Relaxed structures from a DFT study of the gas-phase addition VOCl3 + HCl → V(OH)Cl4

They can include metastable forms and fragments. Learned potentials proposed many of the starting structures.

A free molecule (4 Cl, 1 H, 1 O and 1 V atoms, singlet), relaxed in ωB97X-D3(BJ):
7
pbc="F F F"
V 0.252 0.021 0.209
Cl -0.097 0.712 -1.903
Cl 1.087 -1.857 0.716
Cl 2.195 0.952 -0.13
Cl -0.159 1.19 1.925
O -1.367 -0.555 -0.009
H -1.911 -0.463 -0.807
